Relaxed point defects in UO5KTl3 (P21/m)

Each is one defect in a periodic cell, named by the atoms that it adds and removes. Nearby atoms may have rearranged, and its site needn't be the most stable one. Unless it was free, the lattice is the bulk crystal's, which may come from another functional.

N in place of one O atom (K6NO29Tl18U6, charge -1), loosely relaxed in r2SCAN:
60
Lattice="-9.3794 -4.4424 -0.0012 -0.317 -4.4424 -9.4224 9.3794 -8.8847 0.0012" pbc="T T T"
Tl -3.51 -14.441 -8.975
Tl 5.844 -14.444 -8.972
Tl -3.524 -9.99 -8.979
O 3.488 -14.365 -8.625
O -5.875 -10.061 -8.619
O 3.497 -10 -8.585
O 0.659 -9.987 -8.271
O 0.636 -14.448 -8.215
O 0.657 -5.553 -8.236
K -0.735 -12.208 -7.981
K 8.65 -12.23 -7.972
K -0.743 -7.765 -7.93
U 2.166 -14.437 -6.973
U -7.209 -9.996 -6.979
U 2.144 -9.997 -6.999
O 2.106 -12.215 -6.937
N -7.114 -7.772 -6.903
O 2.128 -7.778 -6.93
Tl -4.513 -7.765 -6.29
Tl -4.346 -12.24 -6.213
Tl 5.039 -12.205 -6.217
O -5.611 -10.099 -5.676
O 3.69 -10.002 -5.675
O -5.613 -5.441 -5.678
O 0.783 -9.987 -5.415
O 0.835 -14.393 -5.316
O 0.826 -5.6 -5.335
Tl -1.688 -9.986 -5.237
Tl 7.78 -10.017 -5.231
Tl -1.63 -5.535 -5.226
Tl -7.948 -7.78 -4.298
Tl 1.32 -12.201 -4.19
Tl 1.312 -7.786 -4.191
O -1.146 -12.223 -4.056
O -1.159 -7.776 -4.077
O -1.129 -3.324 -3.996
O 5.34 -12.192 -3.741
O -4.058 -7.782 -3.718
O 5.341 -7.791 -3.727
Tl 4.03 -10.022 -3.185
Tl 4.033 -5.563 -3.23
Tl -5.344 -5.518 -3.223
O -2.446 -9.997 -2.518
O 6.918 -9.99 -2.484
U -2.484 -7.774 -2.451
O -2.475 -5.554 -2.509
U 6.912 -7.776 -2.439
U -2.483 -3.328 -2.422
K -8.956 -5.585 -1.483
K 0.42 -5.523 -1.509
K 0.435 -9.993 -1.446
O -0.954 -12.219 -1.204
O -0.965 -7.765 -1.22
O -1.003 -3.336 -1.143
O -3.785 -7.792 -0.82
O 5.592 -7.756 -0.825
O -3.825 -3.331 -0.834
Tl 3.205 -7.774 -0.451
Tl 3.212 -3.317 -0.454
Tl -6.257 -3.336 -0.31

N in place of one O atom (K6NO29Tl18U6, charge +1), loosely relaxed in r2SCAN:
60
Lattice="-9.3794 -4.4424 -0.0012 -0.317 -4.4424 -9.4224 9.3794 -8.8847 0.0012" pbc="T T T"
Tl -3.573 -14.38 -9.008
Tl 5.819 -14.415 -9.025
Tl -3.522 -10.027 -9.045
O 3.385 -14.299 -8.679
O -5.91 -10.094 -8.561
O 3.411 -9.885 -8.59
O 0.523 -14.351 -8.408
O 0.653 -5.453 -8.116
K -0.913 -12.203 -8.022
O 0.617 -10.055 -8.023
K -0.711 -7.753 -7.994
K 8.554 -12.137 -7.917
U 2.052 -14.305 -7.163
U 2.206 -9.961 -6.894
N -7.198 -7.649 -6.939
U 2.182 -5.569 -6.92
O 2.417 -12.171 -6.796
O 2.048 -7.773 -6.815
Tl -4.262 -12.151 -6.214
Tl 5.059 -12.031 -6.172
Tl -3.993 -8.063 -6.238
O -6.173 -6.966 -6.142
O -5.582 -9.983 -5.7
O 3.88 -9.889 -5.719
O 0.783 -14.257 -5.593
O 0.905 -5.491 -5.263
Tl -1.69 -14.325 -5.223
Tl -1.409 -10.084 -5.209
O 1.025 -10.077 -5.162
Tl -1.575 -5.543 -5.245
Tl -8.121 -7.663 -4.174
Tl 1.425 -12.305 -4.102
O -1.072 -7.792 -4.075
Tl 1.377 -7.71 -4.108
O -1.242 -3.222 -4.107
O -1.055 -12.282 -3.936
O -3.967 -7.824 -3.831
O 5.249 -12.216 -3.724
O 5.374 -7.68 -3.74
Tl 4.029 -9.93 -3.18
Tl 4.028 -5.493 -3.227
Tl -5.165 -5.628 -3.084
O -2.509 -5.538 -2.582
O -2.379 -9.979 -2.487
U -2.435 -7.775 -2.492
U -2.526 -3.309 -2.461
O 6.76 -9.976 -2.439
U 6.889 -7.743 -2.399
K 0.39 -10 -1.566
K 0.412 -5.511 -1.354
K 0.389 -1.082 -1.363
O -0.975 -7.725 -1.214
O -1.004 -3.301 -1.239
O -1.046 -12.233 -1.103
O -3.852 -7.751 -0.945
O 5.518 -7.669 -0.822
O -3.834 -3.397 -0.843
Tl 3.17 -7.62 -0.526
Tl -6.235 -3.384 -0.385
Tl 3.166 -3.321 -0.436

N in place of one O atom (K6NO29Tl18U6, charge +3), loosely relaxed in r2SCAN:
60
Lattice="-9.3794 -4.4424 -0.0012 -0.317 -4.4424 -9.4224 9.3794 -8.8847 0.0012" pbc="T T T"
Tl 5.882 -14.312 -9.058
Tl -3.504 -10.05 -9.096
Tl 5.792 -10.014 -8.964
O -5.906 -10.128 -8.659
O 3.396 -14.087 -8.516
O 3.368 -9.958 -8.512
O 0.527 -14.241 -8.344
O 0.682 -5.52 -8.228
K -0.737 -16.567 -7.952
K -1.041 -12.197 -8.045
K -0.734 -7.782 -7.986
O 0.574 -10.122 -7.908
U 2.052 -14.186 -7.116
N -7.094 -7.649 -7.108
U 2.192 -5.663 -7.037
U 2.151 -9.955 -6.802
O 1.913 -7.8 -6.793
O 2.327 -12.153 -6.519
O -6.16 -7.214 -6.309
Tl -4.183 -12.19 -6.241
Tl -3.834 -8.204 -6.187
Tl 5.037 -12.005 -6.131
O -5.584 -10.09 -5.802
O 3.836 -9.831 -5.683
O 0.913 -14.488 -5.559
O 0.932 -5.251 -5.453
Tl -1.609 -5.472 -5.331
Tl -1.387 -10.073 -5.153
Tl 7.701 -9.949 -5.205
O 0.979 -9.997 -5
O -1.131 -7.633 -4.126
Tl 1.292 -7.617 -4.1
O -1.247 -3.306 -4.071
O -1.01 -12.311 -4.022
Tl 1.425 -12.231 -4.007
Tl 1.171 -3.324 -3.981
O -4.012 -7.828 -3.836
O 5.422 -7.699 -3.787
O 5.241 -12.164 -3.676
Tl 4.012 -5.541 -3.299
Tl 4.035 -9.838 -3.145
Tl -5.18 -5.659 -3.137
O -2.266 -9.978 -2.651
U -2.446 -12.169 -2.454
O 6.819 -9.958 -2.455
U -2.442 -7.781 -2.513
O -2.693 -5.532 -2.46
U -2.561 -3.289 -2.427
K 0.421 -9.956 -1.528
K 0.37 -1.089 -1.401
O -0.963 -7.718 -1.271
K 0.394 -5.514 -1.231
O -1.048 -3.317 -1.218
O -1.026 -12.197 -1.142
O -3.798 -7.91 -0.934
O 5.52 -7.623 -0.903
O -3.885 -3.285 -0.768
Tl 3.172 -7.531 -0.571
Tl 3.222 -3.436 -0.512
Tl -6.147 -3.37 -0.421

N in place of one O atom (K6NO29Tl18U6, atomic moments summing to 0.7 μB), loosely relaxed in r2SCAN:
60
Lattice="-9.3794 -4.4424 -0.0012 -0.317 -4.4424 -9.4224 9.3794 -8.8847 0.0012" pbc="T T T"
Tl -3.497 -14.421 -8.98
Tl 5.855 -14.424 -8.982
Tl -3.516 -10.009 -8.988
O 3.487 -14.351 -8.608
O -5.876 -10.073 -8.605
O 3.512 -9.99 -8.578
O 0.672 -9.978 -8.29
O 0.651 -14.438 -8.206
O 0.68 -5.554 -8.24
K -0.735 -12.194 -7.978
K 8.602 -12.227 -8.014
K -0.738 -7.773 -7.895
U 2.16 -14.366 -6.973
U 2.137 -9.992 -6.999
U 2.169 -5.609 -6.982
O 2.08 -12.187 -6.938
N -7.154 -7.764 -6.929
O 2.119 -7.795 -6.921
Tl -4.348 -12.264 -6.2
Tl 5.04 -12.166 -6.239
Tl -4.4 -7.752 -6.243
O -5.655 -10.078 -5.685
O 3.678 -10.012 -5.665
O -5.652 -5.436 -5.686
O 0.752 -9.983 -5.422
O 0.804 -5.596 -5.366
O 0.827 -14.386 -5.327
Tl -1.706 -9.985 -5.242
Tl 7.775 -10.036 -5.217
Tl -1.641 -5.502 -5.208
Tl -7.971 -7.776 -4.347
Tl 1.288 -12.17 -4.182
Tl 1.293 -7.8 -4.195
O -1.172 -12.224 -4.095
O -1.177 -7.747 -4.094
O -1.022 -3.333 -3.95
O 5.406 -12.193 -3.754
O 5.321 -7.805 -3.713
O -4.071 -7.749 -3.729
Tl 4.032 -10.022 -3.176
Tl 4.038 -5.56 -3.214
Tl -5.345 -5.5 -3.204
O -2.466 -9.989 -2.551
U -2.467 -12.211 -2.454
O 6.942 -9.993 -2.475
U -2.486 -7.766 -2.46
O -2.475 -5.539 -2.495
U -2.469 -3.323 -2.406
K -8.954 -5.59 -1.495
K 0.41 -5.517 -1.516
K 0.455 -9.973 -1.441
O -0.934 -12.203 -1.243
O -0.97 -7.768 -1.232
O -1.032 -3.332 -1.097
O -3.79 -7.791 -0.831
O 5.616 -7.744 -0.822
O -3.856 -3.324 -0.837
Tl 3.225 -7.744 -0.46
Tl 3.21 -3.339 -0.46
Tl -6.206 -3.329 -0.289

N in place of one O atom (K6NO29Tl18U6, charge +2, atomic moments summing to 0.7 μB), loosely relaxed in r2SCAN:
60
Lattice="-9.3794 -4.4424 -0.0012 -0.317 -4.4424 -9.4224 9.3794 -8.8847 0.0012" pbc="T T T"
Tl -3.524 -10.035 -9.066
Tl 5.865 -14.338 -9.033
Tl 5.784 -10.007 -8.949
O -5.93 -10.13 -8.651
O 3.388 -14.152 -8.577
O 3.353 -9.935 -8.53
O 0.53 -14.25 -8.394
O 0.658 -5.508 -8.189
K -1.031 -12.211 -8.087
K -0.742 -16.549 -7.942
O 0.554 -10.106 -7.906
K -0.743 -7.77 -7.937
U 2.047 -14.225 -7.145
N -7.096 -7.647 -7.128
U 2.188 -5.629 -7.011
U 2.157 -9.955 -6.815
O 1.945 -7.784 -6.788
O 2.35 -12.165 -6.594
O -6.196 -7.138 -6.258
Tl -4.188 -12.183 -6.236
Tl -3.889 -8.128 -6.201
Tl 5.03 -12.026 -6.114
O -5.569 -10.063 -5.795
O 3.868 -9.853 -5.698
O 0.847 -14.465 -5.603
O 0.936 -5.288 -5.4
Tl -1.585 -5.445 -5.317
Tl -1.387 -10.121 -5.203
Tl 7.688 -9.95 -5.202
O 1.036 -10.022 -5.034
O -1.161 -7.64 -4.167
Tl 1.438 -12.293 -4.056
Tl 1.277 -7.625 -4.091
O -1.026 -12.371 -3.968
O -1.227 -3.268 -4.022
Tl 1.222 -3.282 -4.019
O -4.026 -7.83 -3.815
O 5.418 -7.709 -3.783
O 5.248 -12.155 -3.653
Tl 4.021 -5.542 -3.293
Tl 4.024 -9.848 -3.172
Tl -5.163 -5.642 -3.138
O -2.278 -9.978 -2.643
U -2.436 -7.787 -2.522
O -2.677 -5.536 -2.456
U -2.452 -12.176 -2.431
O 6.802 -9.964 -2.391
U -2.543 -3.287 -2.394
K 0.431 -9.985 -1.574
K 0.365 -1.078 -1.38
O -0.926 -7.721 -1.31
K 0.416 -5.5 -1.233
O -1.026 -3.318 -1.176
O -1.029 -12.185 -1.113
O -3.778 -7.911 -0.921
O 5.514 -7.607 -0.886
O -3.845 -3.3 -0.746
Tl 3.164 -7.561 -0.563
Tl -6.172 -3.372 -0.513
Tl 3.226 -3.405 -0.513
